Relaxed structures: IrIn5

One point defect at a time was put into IrIn5: In vacancy (9-fold site); Ir vacancy; B interstitial. The perfect cell has 24 atoms. Its lattice was held, and the atoms relaxed.

IrIn5 (I4/mcm), relaxed in PBEsol (VASP):
{"group": "I4/mcm", "cell": {"a": 7.062, "c": 10.658}, "sites": [["In", "4c", 0, 0, 0], ["In", "16l", 0.1525, 0.3475, 0.1435], ["Ir", "4a", 0, 0, 0.25]]}

A neutral In vacancy (9-fold site) in IrIn5 (I4/mcm), 24-atom cell, relaxed in r2SCAN (VASP):
23
Lattice="0 7.167 0 7.167 0 0 0 0 -10.6179" pbc="T T T"
In 3.393 3.683 -10.554
In 0.1 6.977 -10.554
In 5.999 2.415 -9.143
In 2.54 1.098 -8.994
In 4.682 6.124 -8.994
Ir 7.101 0.127 -7.914
Ir 3.711 3.517 -7.914
In 1.822 5.405 -7.915
In 1.105 2.545 -6.834
In 6.129 4.689 -6.834
In 4.815 1.232 -6.685
In 3.543 3.836 -5.275
In 0.253 7.127 -5.275
In 4.726 1.142 -3.762
In 1.161 2.511 -3.761
In 6.095 4.744 -3.761
In 2.589 6.172 -3.673
Ir 7.129 0.098 -2.605
Ir 3.681 3.545 -2.605
In 2.482 1.133 -1.45
In 6.084 2.501 -1.451
In 1.054 4.638 -1.536
In 4.716 6.066 -1.45

A neutral In vacancy (9-fold site) in IrIn5 (I4/mcm), 24-atom cell, relaxed in PBEsol (VASP):
23
Lattice="0 7.0619 0 7.0619 0 0 0 0 -10.6578" pbc="T T T"
In 3.332 3.658 -10.587
In 0.127 6.863 -10.587
In 5.894 2.363 -9.198
In 2.507 1.091 -9.042
In 4.622 6.038 -9.042
Ir 6.989 0.129 -7.943
Ir 3.66 3.458 -7.943
In 1.798 5.329 -7.936
In 1.082 2.497 -6.85
In 6.028 4.612 -6.85
In 4.753 1.222 -6.686
In 3.463 3.787 -5.299
In 0.256 6.994 -5.299
In 4.674 1.143 -3.788
In 1.134 2.466 -3.785
In 5.997 4.665 -3.785
In 2.56 6.09 -3.684
Ir 7.035 0.089 -2.614
Ir 3.62 3.504 -2.614
In 1.036 4.567 -1.554
In 2.455 1.128 -1.449
In 5.984 2.453 -1.437
In 4.659 5.986 -1.449

A neutral Ir vacancy in IrIn5 (I4/mcm), 24-atom cell, relaxed in r2SCAN (VASP):
{"group": "P422", "cell": {"a": 7.167, "c": 10.618}, "sites": [["In", "2g", 0, 0, 0.2635], ["In", "2h", 0.5, 0.5, 0.2475], ["In", "8p", 0.1495, 0.3464, 0.8954], ["In", "8p", 0.1559, 0.3497, 0.6082], ["Ir", "1a", 0, 0, 0], ["Ir", "1c", 0.5, 0.5, 0], ["Ir", "1d", 0.5, 0.5, 0.5]]}

A neutral Ir vacancy in IrIn5 (I4/mcm), 24-atom cell, relaxed in PBEsol (VASP):
{"group": "P422", "cell": {"a": 7.062, "c": 10.658}, "sites": [["In", "2g", 0, 0, 0.2623], ["In", "2h", 0.5, 0.5, 0.2477], ["In", "8p", 0.1496, 0.3467, 0.8946], ["In", "8p", 0.1552, 0.3489, 0.6087], ["Ir", "1a", 0, 0, 0], ["Ir", "1c", 0.5, 0.5, 0], ["Ir", "1d", 0.5, 0.5, 0.5]]}

A neutral B interstitial in IrIn5 (I4/mcm), 24-atom cell, relaxed in r2SCAN (VASP):
{"group": "Amm2", "cell": {"a": 10.618, "b": 10.136, "c": 10.136}, "sites": [["B", "2b", 0.5, 0, 0.4468], ["In", "4c", 0.1361, 0, 0.3387], ["In", "4c", 0.1407, 0, 0.6436], ["In", "4c", 0.3497, 0, 0.8446], ["In", "4c", 0.3613, 0, 0.1701], ["In", "4d", 0, 0.2409, 0.7546], ["In", "4e", 0.5, 0.2347, 0.7383], ["In", "8f", 0.1421, 0.1458, 0.0028], ["In", "8f", 0.3401, 0.1561, 0.4888], ["Ir", "8f", 0.2517, 0.2492, 0.7417]]}

A neutral B interstitial in IrIn5 (I4/mcm), 24-atom cell, relaxed in PBEsol (VASP):
{"group": "Amm2", "cell": {"a": 10.658, "b": 9.987, "c": 9.987}, "sites": [["B", "2b", 0.5, 0, 0.4393], ["In", "4c", 0.1371, 0, 0.3404], ["In", "4c", 0.1407, 0, 0.6466], ["In", "4c", 0.3525, 0, 0.8475], ["In", "4c", 0.3591, 0, 0.1643], ["In", "4d", 0, 0.2452, 0.7504], ["In", "4e", 0.5, 0.2402, 0.742], ["In", "8f", 0.1406, 0.1467, 0.9997], ["In", "8f", 0.3426, 0.1572, 0.4917], ["Ir", "8f", 0.2515, 0.2485, 0.7432]]}
